Relaxed surfaces of CuCd2GaSe4 (I-42m)

Miller indices refer to the conventional cell with roughly a = 5.9 Å, c = 11.9 Å. A slab's termination, or an adsorbate's site, needn't be the most stable one. Unless it was free, the lattice is the bulk crystal's, which may come from another functional.

A (211) slab (10 Cd, 5 Cu, 5 Ga and 20 Se atoms), relaxed in r2SCAN+rVV10 with the first 14 atoms held:
40
Lattice="7.1819 0 0 0.1491 10.9043 0 0 0 26.7721" pbc="T T F"
Cu 2.493 6.24 11.345
Se 3.768 1.658 11.699
Cd 1.247 2.348 11.979
Se 2.391 8.49 12.259
Ga 0.149 9.36 12.612
Se 1.424 4.779 12.965
Cd 6.084 5.468 13.246
Se 7.079 0.706 13.526
Cu 4.838 1.576 13.88
Se 6.261 7.898 14.234
Cd 3.74 8.588 14.513
Se 4.735 3.826 14.793
Ga 2.493 4.696 15.147
Se 3.768 0.114 15.5
Se 4.572 7.097 7.025
Se 3.92 2.814 7.878
Ga 2.74 7.885 8.118
Se 2.359 10.198 8.254
Cd 1.791 3.894 8.614
Cd 5.858 6.999 9.232
Se 1.261 6.352 9.253
Cu 0.472 10.836 9.446
Se 7.138 2.284 9.691
Ga 4.833 3.096 9.988
Se 6.148 9.371 10.526
Cd 3.605 10.234 10.55
Se 4.731 5.348 11.002
Cd 1.265 0.873 15.698
Se 2.385 6.947 16.137
Cu 7.112 7.531 16.444
Se 1.29 3.292 16.725
Se 7.074 10.004 17.089
Cd 5.831 4.041 17.196
Ga 4.79 0.16 17.72
Cd 4.339 7.279 17.793
Cu 3.095 2.786 17.973
Se 6.543 6.247 18.355
Cd 1.75 9.785 18.665
Se 5.017 2.179 18.952
Se 4.073 9.449 19.379
